Relaxed structures: Fm-3m Cu(110) on P4/nmm LaCuOSe(101)

9 cells of Cu(110) on 2 of LaCuOSe(101), with [3-3-2] along [010]; the film is strained by +0.4% and −4.3% in the plane and +2.4% along its normal. The learned potential PET-MAD placed the film on the substrate, for up to three pairs of terminations. DFT then relaxed up to 6 Å on each side of the interface, with the rest of the substrate held and the rest of the film rigid, and the same atoms of each slab alone.

The interface (Cu110La20O20Se20), relaxed in r2SCAN+rVV10:
170
Lattice="-8.0851 0 0 -4.0426 -9.6371 0 0 0 44.8" pbc="T T F"
Se -8.081 -6.336 7.169
Se -4.038 -6.336 7.169
O -8.086 -2.786 7.786
O -4.044 -2.786 7.786
Cu -10.103 -7.108 8.114
Cu -6.061 -7.108 8.114
La -6.072 -3.87 8.212
La -2.029 -3.87 8.212
La -8.087 -0.859 9.084
La -4.045 -0.859 9.084
O -6.065 -1.916 9.551
O -2.022 -1.916 9.551
Cu -8.08 -6.7 9.655
Cu -4.037 -6.7 9.655
Se -10.101 -8.165 10.277
Se -6.058 -8.165 10.277
Se -8.085 -4.543 10.811
Se -4.042 -4.543 10.811
Cu -10.108 -5.928 11.404
Cu -6.065 -5.928 11.404
O -8.085 -1.136 11.404
O -4.043 -1.136 11.404
La -6.065 -2.233 11.951
La -2.022 -2.233 11.951
La -8.085 -8.784 12.734
La -4.043 -8.784 12.734
Cu -8.085 -5.087 13.252
Cu -4.043 -5.087 13.252
O -6.064 -0.269 13.252
O -2.021 -0.269 13.252
Se -10.106 -6.422 13.869
Se -6.064 -6.422 13.869
Se -8.085 -2.905 14.47
Se -4.043 -2.905 14.47
O -8.085 -9.058 15.087
O -4.043 -9.058 15.087
Cu -6.064 -4.239 15.087
Cu -2.021 -4.239 15.087
La -6.064 -0.542 15.605
La -2.021 -0.542 15.605
La -8.085 -7.088 16.403
La -4.043 -7.088 16.403
O -10.106 -8.21 16.922
O -6.064 -8.21 16.922
Cu -8.085 -3.392 16.922
Cu -4.043 -3.392 16.922
Se -6.064 -4.726 17.538
Se -2.021 -4.726 17.538
Se -8.085 -1.209 18.14
Se -4.043 -1.209 18.14
O -8.085 -7.362 18.757
O -4.043 -7.362 18.757
Cu -6.064 -2.544 18.757
Cu -2.021 -2.544 18.757
La -10.106 -8.484 19.275
La -6.064 -8.484 19.275
La -8.101 -5.412 20.069
La -4.037 -5.426 20.078
O -10.107 -6.522 20.638
O -6.073 -6.494 20.611
Cu -8.066 -1.65 20.578
Cu -4.051 -1.655 20.589
Se -2.032 -3.092 21.131
Se -6.059 -3.053 21.177
Se -8.104 -9.098 21.801
Se -4.01 -9.121 21.823
Cu -2 -0.773 21.963
Cu -6.075 -0.85 22.266
O -4.033 -5.696 22.483
O -8.121 -5.629 22.477
La -10.102 -6.813 23.023
La -6.101 -6.654 22.992
La -4.025 -3.688 23.656
La -8.127 -3.602 23.655
O -6.089 -4.524 24.223
O -2.026 -4.814 24.279
Se -2.085 -1.379 24.328
Cu -7.75 -9.171 24.397
Se -5.843 -1.104 24.756
Cu -5.329 -8.791 25.128
Cu -2.42 -5.438 26.12
Cu -6.058 -3.408 26.138
Cu -9.228 -8.608 26.207
Cu -7.046 -7.51 26.176
Cu -4.708 -6.603 26.181
Cu -3.796 -2.145 26.308
Cu -7.41 -0.059 26.289
Cu -8.286 -4.432 26.498
Cu -1.496 -1.218 26.53
Cu -4.227 -4.405 27.427
Cu -11.009 -7.544 27.482
Cu -8.774 -6.564 27.516
Cu -6.455 -5.487 27.542
Cu -5.17 -8.605 27.571
Cu -2.025 -3.336 27.585
Cu -7.792 -2.311 27.601
Cu -5.609 -1.181 27.573
Cu -3.374 -0.018 27.571
Cu -9.239 -8.662 28.813
Cu -6.96 -7.551 28.846
Cu -4.694 -6.488 28.839
Cu -2.457 -5.455 28.778
Cu -6.001 -3.358 28.801
Cu -3.794 -2.228 28.817
Cu -7.423 -0.094 28.813
Cu -8.289 -4.424 28.901
Cu -1.554 -1.159 28.893
Cu -5.159 -8.634 30.121
Cu -11.004 -7.584 30.101
Cu -8.759 -6.536 30.122
Cu -6.486 -5.445 30.142
Cu -4.232 -4.377 30.109
Cu -2.005 -3.315 30.131
Cu -7.829 -2.257 30.129
Cu -5.611 -1.174 30.101
Cu -3.37 -0.069 30.115
Cu -9.205 -8.659 31.396
Cu -6.953 -7.589 31.412
Cu -4.703 -6.514 31.412
Cu -2.454 -5.45 31.391
Cu -8.293 -4.378 31.417
Cu -6.036 -3.309 31.399
Cu -3.805 -2.23 31.383
Cu -1.562 -1.16 31.397
Cu -7.402 -0.095 31.388
Cu -5.152 -8.659 32.687
Cu -10.991 -7.589 32.687
Cu -8.745 -6.518 32.687
Cu -6.5 -5.447 32.687
Cu -4.254 -4.376 32.687
Cu -2.008 -3.305 32.687
Cu -7.847 -2.235 32.687
Cu -5.601 -1.164 32.687
Cu -3.355 -0.093 32.687
Cu -9.195 -8.66 33.953
Cu -6.949 -7.589 33.953
Cu -4.703 -6.518 33.953
Cu -2.457 -5.447 33.953
Cu -8.296 -4.377 33.953
Cu -6.05 -3.306 33.953
Cu -3.805 -2.235 33.953
Cu -1.559 -1.164 33.953
Cu -7.398 -0.094 33.953
Cu -5.15 -8.657 35.219
Cu -10.989 -7.586 35.219
Cu -8.743 -6.515 35.219
Cu -6.497 -5.444 35.219
Cu -4.251 -4.374 35.219
Cu -2.005 -3.303 35.219
Cu -7.845 -2.232 35.219
Cu -5.599 -1.161 35.219
Cu -3.353 -0.09 35.219
Cu -9.194 -8.66 36.527
Cu -6.948 -7.589 36.527
Cu -4.703 -6.518 36.527
Cu -2.457 -5.447 36.527
Cu -8.296 -4.377 36.527
Cu -6.05 -3.306 36.527
Cu -3.804 -2.235 36.527
Cu -1.558 -1.164 36.527
Cu -7.398 -0.093 36.527
Cu -5.152 -8.66 37.713
Cu -10.992 -7.589 37.713
Cu -8.746 -6.518 37.713
Cu -6.5 -5.447 37.713
Cu -4.254 -4.377 37.713
Cu -2.008 -3.306 37.713
Cu -7.847 -2.235 37.713
Cu -5.602 -1.164 37.713
Cu -3.356 -0.093 37.713

The strained slab of Fm-3m Cu(110) alone (Cu90), relaxed in r2SCAN+rVV10:
90
Lattice="-8.0851 0 0 -4.0426 -9.6371 0 0 0 25.6" pbc="T T F"
Cu -9.198 -8.642 7.066
Cu -6.953 -7.571 7.066
Cu -4.707 -6.501 7.066
Cu -2.461 -5.43 7.066
Cu -8.3 -4.359 7.066
Cu -6.054 -3.288 7.066
Cu -3.808 -2.217 7.066
Cu -1.562 -1.147 7.066
Cu -7.402 -0.076 7.066
Cu -5.156 -8.642 8.26
Cu -10.995 -7.571 8.26
Cu -8.749 -6.5 8.26
Cu -6.504 -5.43 8.26
Cu -4.258 -4.359 8.26
Cu -2.012 -3.288 8.26
Cu -7.851 -2.217 8.26
Cu -5.605 -1.147 8.26
Cu -3.359 -0.076 8.26
Cu -9.198 -8.642 9.592
Cu -6.953 -7.571 9.592
Cu -4.707 -6.501 9.592
Cu -2.461 -5.43 9.592
Cu -8.3 -4.359 9.592
Cu -6.054 -3.288 9.592
Cu -3.808 -2.217 9.592
Cu -1.563 -1.147 9.592
Cu -7.402 -0.076 9.592
Cu -5.156 -8.642 10.857
Cu -10.995 -7.571 10.857
Cu -8.749 -6.501 10.857
Cu -6.504 -5.43 10.857
Cu -4.258 -4.359 10.857
Cu -2.012 -3.288 10.857
Cu -7.851 -2.218 10.857
Cu -5.605 -1.147 10.857
Cu -3.359 -0.076 10.857
Cu -9.199 -8.642 12.155
Cu -6.953 -7.571 12.155
Cu -4.707 -6.501 12.155
Cu -2.461 -5.43 12.155
Cu -8.3 -4.359 12.155
Cu -6.054 -3.288 12.155
Cu -3.809 -2.218 12.155
Cu -1.563 -1.147 12.155
Cu -7.402 -0.076 12.155
Cu -5.156 -8.642 13.437
Cu -10.995 -7.572 13.437
Cu -8.749 -6.501 13.437
Cu -6.504 -5.43 13.437
Cu -4.258 -4.359 13.437
Cu -2.012 -3.288 13.437
Cu -7.851 -2.218 13.437
Cu -5.605 -1.147 13.437
Cu -3.359 -0.076 13.437
Cu -9.199 -8.643 14.703
Cu -6.953 -7.572 14.703
Cu -4.707 -6.501 14.703
Cu -2.461 -5.43 14.703
Cu -8.3 -4.36 14.703
Cu -6.054 -3.289 14.703
Cu -3.809 -2.218 14.703
Cu -1.563 -1.147 14.703
Cu -7.402 -0.076 14.703
Cu -5.154 -8.64 15.97
Cu -10.993 -7.569 15.97
Cu -8.747 -6.498 15.97
Cu -6.501 -5.427 15.97
Cu -4.255 -4.356 15.97
Cu -2.009 -3.286 15.97
Cu -7.849 -2.215 15.97
Cu -5.603 -1.144 15.97
Cu -3.357 -0.073 15.97
Cu -9.198 -8.643 17.278
Cu -6.952 -7.572 17.278
Cu -4.707 -6.501 17.278
Cu -2.461 -5.43 17.278
Cu -8.3 -4.359 17.278
Cu -6.054 -3.289 17.278
Cu -3.808 -2.218 17.278
Cu -1.562 -1.147 17.278
Cu -7.402 -0.076 17.278
Cu -5.157 -8.643 18.463
Cu -10.996 -7.572 18.463
Cu -8.75 -6.501 18.463
Cu -6.504 -5.43 18.463
Cu -4.258 -4.359 18.463
Cu -2.012 -3.289 18.463
Cu -7.852 -2.218 18.463
Cu -5.606 -1.147 18.463
Cu -3.36 -0.076 18.463

The interface (Cu110La20O20Se20), relaxed in r2SCAN+rVV10:
170
Lattice="-8.0851 0 0 -4.0426 -9.6371 0 0 0 44.8" pbc="T T F"
La -8.082 -0.748 7.268
La -4.039 -0.748 7.268
O -6.06 -1.72 7.521
O -2.018 -1.72 7.521
Se -10.1 -8.009 8.009
Se -6.058 -8.009 8.009
Cu -8.078 -6.769 8.2
Cu -4.036 -6.769 8.2
Se -8.082 -4.464 8.761
Se -4.04 -4.464 8.761
O -8.082 -1.09 9.441
O -4.039 -1.09 9.441
Cu -10.103 -5.733 9.504
Cu -6.06 -5.733 9.504
La -6.063 -2.275 9.898
La -2.021 -2.275 9.898
La -8.085 -8.767 10.8
La -4.043 -8.767 10.8
Cu -8.077 -5.051 11.183
Cu -4.034 -5.051 11.183
O -6.062 -0.27 11.253
O -2.02 -0.27 11.253
Se -10.101 -6.413 11.882
Se -6.058 -6.413 11.882
Se -8.085 -2.905 12.478
Se -4.043 -2.905 12.478
O -8.085 -9.058 13.095
O -4.043 -9.058 13.095
Cu -6.064 -4.239 13.095
Cu -2.021 -4.239 13.095
La -6.064 -0.542 13.613
La -2.021 -0.542 13.613
La -8.085 -7.088 14.411
La -4.043 -7.088 14.411
O -10.106 -8.21 14.93
O -6.064 -8.21 14.93
Cu -8.085 -3.392 14.93
Cu -4.043 -3.392 14.93
Se -6.064 -4.726 15.547
Se -2.021 -4.726 15.547
Se -8.085 -1.209 16.148
Se -4.043 -1.209 16.148
O -8.085 -7.362 16.765
O -4.043 -7.362 16.765
Cu -6.064 -2.544 16.765
Cu -2.021 -2.544 16.765
La -10.106 -8.484 17.283
La -6.064 -8.484 17.283
La -8.085 -5.393 18.081
La -4.043 -5.393 18.081
O -10.106 -6.514 18.599
O -6.064 -6.514 18.599
Cu -8.085 -1.696 18.599
Cu -4.043 -1.696 18.599
Se -6.064 -3.03 19.216
Se -2.021 -3.03 19.216
Se -8.087 -9.202 19.795
Se -4.025 -9.24 19.923
O -8.086 -5.681 20.396
O -4.039 -5.714 20.446
Cu -6.026 -0.891 20.639
Cu -2.029 -0.86 20.633
La -10.099 -6.854 20.872
La -6.071 -6.821 20.898
La -8.127 -3.599 21.716
La -4.001 -3.674 21.789
O -10.082 -4.848 22.133
O -6.084 -4.767 22.109
Cu -4.008 -0.255 22.208
Cu -8.046 -0.241 22.425
Se -5.982 -1.442 23.129
Se -2.05 -1.438 23.058
Se -8.093 -7.561 23.26
Se -4.093 -7.929 23.928
O -8.145 -3.981 24.135
O -3.987 -4.429 24.17
La -10.033 -5.433 24.324
La -6.155 -5.107 24.317
Cu -8.846 -9.431 24.68
Cu -6.439 -8.245 24.868
Cu -2.867 -1.069 25.673
Cu -7.781 -2.842 25.832
Cu -5.374 -1.938 25.812
Cu -4.672 -9.474 25.926
Cu -10.65 -8.307 26.067
Cu -8.389 -7.399 26.195
Cu -4.007 -4.819 26.299
Cu -1.808 -3.729 26.525
Cu -6.271 -6.347 26.652
Cu -8.792 -9.614 27.213
Cu -6.533 -8.627 27.32
Cu -7.047 -0.899 27.305
Cu -10.212 -6.126 27.413
Cu -5.899 -3.834 27.395
Cu -1.279 -1.644 27.448
Cu -4.301 -7.228 27.47
Cu -8.058 -5.023 27.477
Cu -3.654 -2.663 27.454
Cu -10.552 -8.36 28.602
Cu -8.332 -7.251 28.649
Cu -4.736 -9.323 28.739
Cu -3.968 -4.995 28.69
Cu -7.63 -2.874 28.723
Cu -1.763 -3.929 28.848
Cu -5.361 -1.795 28.811
Cu -3.057 -0.759 28.845
Cu -6.149 -6.068 28.909
Cu -8.859 -9.302 30.026
Cu -6.583 -8.261 30
Cu -4.319 -7.207 30.008
Cu -10.199 -6.154 29.969
Cu -8 -5.032 30.041
Cu -5.763 -3.928 30.036
Cu -3.535 -2.878 30.066
Cu -1.259 -1.801 30.065
Cu -7.085 -0.745 30.05
Cu -4.824 -9.308 31.33
Cu -10.652 -8.245 31.306
Cu -8.406 -7.175 31.293
Cu -6.165 -6.11 31.345
Cu -3.932 -5.05 31.279
Cu -1.704 -3.978 31.334
Cu -7.542 -2.891 31.32
Cu -5.294 -1.811 31.349
Cu -3.04 -0.738 31.358
Cu -8.873 -9.317 32.611
Cu -6.627 -8.246 32.611
Cu -4.381 -7.176 32.611
Cu -10.22 -6.105 32.611
Cu -7.975 -5.034 32.611
Cu -5.729 -3.963 32.611
Cu -3.483 -2.892 32.611
Cu -1.237 -1.822 32.611
Cu -7.076 -0.751 32.611
Cu -4.83 -9.318 33.876
Cu -10.67 -8.247 33.876
Cu -8.424 -7.176 33.876
Cu -6.178 -6.105 33.876
Cu -3.932 -5.034 33.876
Cu -1.686 -3.964 33.876
Cu -7.526 -2.893 33.876
Cu -5.28 -1.822 33.876
Cu -3.034 -0.751 33.876
Cu -8.87 -9.315 35.143
Cu -6.625 -8.244 35.143
Cu -4.379 -7.173 35.143
Cu -10.218 -6.102 35.143
Cu -7.972 -5.031 35.143
Cu -5.726 -3.96 35.143
Cu -3.48 -2.89 35.143
Cu -1.234 -1.819 35.143
Cu -7.074 -0.748 35.143
Cu -4.83 -9.317 36.451
Cu -10.669 -8.247 36.451
Cu -8.424 -7.176 36.451
Cu -6.178 -6.105 36.451
Cu -3.932 -5.034 36.451
Cu -1.686 -3.963 36.451
Cu -7.525 -2.893 36.451
Cu -5.279 -1.822 36.451
Cu -3.034 -0.751 36.451
Cu -8.873 -9.317 37.636
Cu -6.628 -8.247 37.636
Cu -4.382 -7.176 37.636
Cu -10.221 -6.105 37.636
Cu -7.975 -5.034 37.636
Cu -5.729 -3.963 37.636
Cu -3.483 -2.893 37.636
Cu -1.237 -1.822 37.636
Cu -7.077 -0.751 37.636
